Relaxed crystal structures

Y2Sc3Rh2 (C2/m), relaxed in PBEsol:
{"group": "C2/m", "cell": {"a": 11.299, "b": 3.652, "c": 8.357, "beta": 116.66}, "sites": [["Y", "4i", 0.3443, 0, 0.1991], ["Sc", "2a", 0, 0, 0], ["Sc", "4i", 0.1211, 0, 0.4338], ["Rh", "4i", 0.3344, 0, 0.7635]]}
